Relaxed structures: I4/mmm Cs2HgO2(001) on P63/mmc WSe2(0001)

6 cells of Cs2HgO2(001) on 12 of WSe2(0001), with [2-10] along [11-20]; the film is strained by +3.1% and −3.7% in the plane and +0.8% along its normal. The learned potential PET-MAD placed the film on the substrate, for up to three pairs of terminations. DFT then relaxed up to 6 Å on each side of the interface, with the rest of the substrate held and the rest of the film rigid, and the same atoms of each slab alone.

The interface (36 Cs, 18 Hg, 36 O, 96 Se and 48 W atoms), relaxed in r2SCAN+rVV10:
234
Lattice="-9.8979 0 0 3.2993 -11.4292 0 0 0 60.48" pbc="T T F"
Se -4.942 -10.484 7.011
Se -1.643 -10.484 7.011
Se 1.656 -10.484 7.011
Se -6.592 -7.626 7.011
Se -3.293 -7.626 7.011
Se 0.006 -7.626 7.011
Se -8.242 -4.769 7.011
Se -4.942 -4.769 7.011
Se -1.643 -4.769 7.011
Se -6.592 -1.912 7.011
Se -3.293 -1.912 7.011
Se 0.006 -1.912 7.011
W -6.595 -9.531 8.674
W -3.296 -9.531 8.674
W 0.004 -9.531 8.674
W -4.945 -6.674 8.674
W -1.646 -6.674 8.674
W 1.653 -6.674 8.674
W -6.595 -3.817 8.674
W -3.296 -3.817 8.674
W 0.004 -3.817 8.674
W -8.245 -0.959 8.674
W -4.945 -0.959 8.674
W -1.646 -0.959 8.674
Se -4.945 -10.484 10.335
Se -1.646 -10.484 10.335
Se 1.653 -10.484 10.335
Se -6.595 -7.627 10.335
Se -3.296 -7.627 10.335
Se 0.004 -7.627 10.335
Se -8.245 -4.769 10.335
Se -4.945 -4.769 10.335
Se -1.646 -4.769 10.335
Se -6.595 -1.912 10.335
Se -3.296 -1.912 10.335
Se 0.004 -1.912 10.335
Se -6.599 -9.524 13.651
Se -3.299 -9.524 13.651
Se 0 -9.524 13.651
Se -4.949 -6.667 13.651
Se -1.65 -6.667 13.651
Se 1.65 -6.667 13.651
Se -6.599 -3.81 13.651
Se -3.299 -3.81 13.651
Se 0 -3.81 13.651
Se -8.248 -0.952 13.651
Se -4.949 -0.952 13.651
Se -1.65 -0.952 13.651
W -4.949 -10.477 15.317
W -1.65 -10.477 15.317
W 1.65 -10.477 15.317
W -6.599 -7.619 15.317
W -3.299 -7.619 15.317
W 0 -7.619 15.317
W -8.248 -4.762 15.317
W -4.949 -4.762 15.317
W -1.65 -4.762 15.317
W -6.599 -1.905 15.317
W -3.299 -1.905 15.317
W 0 -1.905 15.317
Se -6.599 -9.524 16.983
Se -3.299 -9.524 16.983
Se 0 -9.524 16.983
Se -4.949 -6.667 16.983
Se -1.65 -6.667 16.983
Se 1.65 -6.667 16.983
Se -6.599 -3.81 16.983
Se -3.299 -3.81 16.983
Se 0 -3.81 16.983
Se -8.248 -0.952 16.983
Se -4.949 -0.952 16.983
Se -1.65 -0.952 16.983
Se -4.949 -10.477 20.192
Se -1.65 -10.477 20.192
Se 1.65 -10.477 20.192
Se -6.599 -7.619 20.192
Se -3.299 -7.619 20.192
Se 0 -7.619 20.192
Se -8.248 -4.762 20.192
Se -4.949 -4.762 20.192
Se -1.65 -4.762 20.192
Se -6.599 -1.905 20.192
Se -3.299 -1.905 20.192
Se 0 -1.905 20.192
W -6.599 -9.524 21.859
W -3.299 -9.524 21.859
W 0 -9.524 21.859
W -4.949 -6.667 21.859
W -1.65 -6.667 21.859
W 1.65 -6.667 21.859
W -6.599 -3.81 21.859
W -3.299 -3.81 21.859
W 0 -3.81 21.859
W -8.248 -0.952 21.859
W -4.949 -0.952 21.859
W -1.65 -0.952 21.859
Se -4.949 -10.477 23.525
Se -1.65 -10.477 23.525
Se 1.65 -10.477 23.525
Se -6.599 -7.619 23.525
Se -3.299 -7.619 23.525
Se 0 -7.619 23.525
Se -8.248 -4.762 23.525
Se -4.949 -4.762 23.525
Se -1.65 -4.762 23.525
Se -6.599 -1.905 23.525
Se -3.299 -1.905 23.525
Se 0 -1.905 23.525
Se -6.609 -9.522 26.817
Se -3.312 -9.522 26.814
Se -0.008 -9.524 26.812
Se -4.957 -6.667 26.811
Se -1.658 -6.667 26.814
Se 1.642 -6.668 26.809
Se -6.607 -3.808 26.807
Se -3.308 -3.808 26.808
Se -0.013 -3.805 26.81
Se -8.265 -0.946 26.81
Se -4.959 -0.949 26.809
Se -1.66 -0.95 26.814
W -4.96 -10.476 28.486
W -1.66 -10.473 28.479
W 1.638 -10.475 28.484
W -6.606 -7.615 28.483
W -3.311 -7.617 28.482
W -0.005 -7.62 28.48
W -8.26 -4.761 28.473
W -4.954 -4.762 28.478
W -1.661 -4.758 28.479
W -6.616 -1.899 28.472
W -3.309 -1.907 28.479
W -0.011 -1.901 28.483
Se -3.305 -9.521 30.149
Se -1.653 -6.666 30.139
Se 1.643 -6.659 30.144
Se -6.609 -3.803 30.128
Se -0.008 -3.813 30.143
Se -4.966 -0.955 30.132
Se -6.612 -9.52 30.151
Se -0.012 -9.525 30.15
Se -4.958 -6.662 30.154
Se -3.31 -3.808 30.153
Se -8.259 -0.953 30.154
Se -1.664 -0.95 30.151
Cs -4.885 -10.029 33.677
Cs 1.151 -8.108 33.685
Cs -2.729 -6.194 33.71
Cs -0.47 -2.382 33.683
Cs -4.288 -0.461 33.746
Cs -6.546 -4.315 33.78
O 2.005 -10.956 34.26
O -1.85 -9.038 34.262
O -5.702 -7.178 34.268
O 0.348 -5.244 34.261
O -3.488 -3.33 34.273
O -7.362 -1.436 34.267
Hg 1.998 -10.96 36.219
Hg -1.866 -9.049 36.22
Hg -5.717 -7.175 36.226
Hg 0.327 -5.252 36.219
Hg -3.504 -3.339 36.23
Hg -7.363 -1.437 36.225
O 1.984 -10.967 38.187
O -1.876 -9.063 38.188
O -5.729 -7.162 38.194
O 0.317 -5.256 38.188
O -3.522 -3.348 38.198
O -7.365 -1.443 38.194
Cs -4.893 -10.014 38.611
Cs 1.156 -8.11 38.611
Cs -2.693 -6.205 38.611
Cs -6.542 -4.3 38.611
Cs -0.494 -2.395 38.611
Cs -4.343 -0.49 38.611
Cs 1.979 -10.968 41.102
Cs -1.87 -9.063 41.102
Cs -5.72 -7.158 41.102
Cs 0.329 -5.254 41.102
Cs -3.52 -3.349 41.102
Cs -7.369 -1.444 41.102
O -4.894 -10.016 41.546
O 1.155 -8.111 41.546
O -2.694 -6.206 41.546
O -6.543 -4.301 41.546
O -0.495 -2.397 41.546
O -4.344 -0.492 41.546
Hg -4.894 -10.016 43.53
Hg 1.155 -8.111 43.53
Hg -2.695 -6.206 43.53
Hg -6.544 -4.301 43.53
Hg -0.495 -2.396 43.53
Hg -4.344 -0.491 43.53
O -4.894 -10.015 45.515
O 1.154 -8.111 45.515
O -2.695 -6.206 45.515
O -6.544 -4.301 45.515
O -0.495 -2.396 45.515
O -4.345 -0.491 45.515
Cs 1.981 -10.967 45.957
Cs -1.869 -9.062 45.957
Cs -5.718 -7.157 45.957
Cs 0.331 -5.252 45.957
Cs -3.518 -3.347 45.957
Cs -7.367 -1.442 45.957
Cs -4.895 -10.016 48.448
Cs 1.154 -8.111 48.448
Cs -2.695 -6.206 48.448
Cs -6.545 -4.301 48.448
Cs -0.496 -2.396 48.448
Cs -4.345 -0.491 48.448
O 1.98 -10.968 48.892
O -1.869 -9.063 48.892
O -5.718 -7.159 48.892
O 0.33 -5.254 48.892
O -3.519 -3.349 48.892
O -7.368 -1.444 48.892
Hg 1.982 -10.965 50.86
Hg -1.867 -9.06 50.86
Hg -5.716 -7.155 50.86
Hg 0.333 -5.25 50.86
Hg -3.516 -3.345 50.86
Hg -7.366 -1.441 50.86
O 1.988 -10.962 52.824
O -1.861 -9.057 52.824
O -5.71 -7.152 52.824
O 0.339 -5.247 52.824
O -3.51 -3.342 52.824
O -7.36 -1.437 52.824
Cs -4.891 -10.012 53.409
Cs 1.158 -8.107 53.409
Cs -2.691 -6.202 53.409
Cs -6.54 -4.297 53.409
Cs -0.492 -2.392 53.409
Cs -4.341 -0.487 53.409

The strained slab of I4/mmm Cs2HgO2(001) alone (36 Cs, 18 Hg and 36 O atoms), relaxed in r2SCAN+rVV10:
90
Lattice="-9.8979 0 0 3.2993 -11.4292 0 0 0 33.6" pbc="T T F"
Cs -4.89 -10.016 6.997
Cs 1.157 -8.111 6.998
Cs -2.692 -6.206 6.996
Cs -6.539 -4.301 6.996
Cs -0.49 -2.396 6.996
Cs -4.341 -0.492 6.997
O 2.012 -10.96 7.507
O -1.838 -9.053 7.507
O -5.687 -7.149 7.508
O 0.361 -5.244 7.507
O -3.49 -3.339 7.507
O -7.337 -1.434 7.507
Hg 1.99 -10.968 9.473
Hg -1.86 -9.062 9.473
Hg -5.709 -7.158 9.473
Hg 0.34 -5.253 9.473
Hg -3.51 -3.348 9.473
Hg -7.359 -1.443 9.473
O 1.97 -10.975 11.439
O -1.879 -9.07 11.439
O -5.729 -7.166 11.44
O 0.321 -5.261 11.44
O -3.529 -3.356 11.439
O -7.378 -1.451 11.439
Cs -4.891 -10.02 11.891
Cs 1.158 -8.115 11.891
Cs -2.692 -6.21 11.891
Cs -6.541 -4.305 11.891
Cs -0.492 -2.401 11.891
Cs -4.341 -0.496 11.891
Cs 1.981 -10.974 14.382
Cs -1.869 -9.069 14.382
Cs -5.718 -7.164 14.382
Cs 0.331 -5.259 14.382
Cs -3.518 -3.354 14.382
Cs -7.367 -1.449 14.382
O -4.892 -10.021 14.826
O 1.157 -8.117 14.826
O -2.692 -6.212 14.826
O -6.542 -4.307 14.826
O -0.493 -2.402 14.826
O -4.342 -0.497 14.826
Hg -4.892 -10.021 16.81
Hg 1.156 -8.117 16.81
Hg -2.693 -6.212 16.81
Hg -6.542 -4.307 16.81
Hg -0.493 -2.402 16.81
Hg -4.343 -0.497 16.81
O -4.893 -10.021 18.795
O 1.156 -8.116 18.795
O -2.693 -6.211 18.795
O -6.542 -4.306 18.795
O -0.494 -2.401 18.795
O -4.343 -0.497 18.795
Cs 1.982 -10.972 19.237
Cs -1.867 -9.068 19.237
Cs -5.716 -7.163 19.237
Cs 0.333 -5.258 19.237
Cs -3.516 -3.353 19.237
Cs -7.365 -1.448 19.237
Cs -4.893 -10.021 21.728
Cs 1.156 -8.117 21.728
Cs -2.693 -6.212 21.728
Cs -6.543 -4.307 21.728
Cs -0.494 -2.402 21.728
Cs -4.343 -0.497 21.728
O 1.982 -10.974 22.172
O -1.867 -9.069 22.172
O -5.717 -7.164 22.172
O 0.332 -5.259 22.172
O -3.517 -3.354 22.172
O -7.366 -1.45 22.172
Hg 1.984 -10.971 24.139
Hg -1.865 -9.066 24.139
Hg -5.714 -7.161 24.139
Hg 0.335 -5.256 24.139
Hg -3.515 -3.351 24.139
Hg -7.364 -1.446 24.139
O 1.99 -10.967 26.103
O -1.859 -9.062 26.103
O -5.708 -7.157 26.103
O 0.34 -5.253 26.103
O -3.509 -3.348 26.103
O -7.358 -1.443 26.103
Cs -4.889 -10.017 26.689
Cs 1.16 -8.112 26.689
Cs -2.689 -6.208 26.689
Cs -6.538 -4.303 26.689
Cs -0.49 -2.398 26.689
Cs -4.339 -0.493 26.689
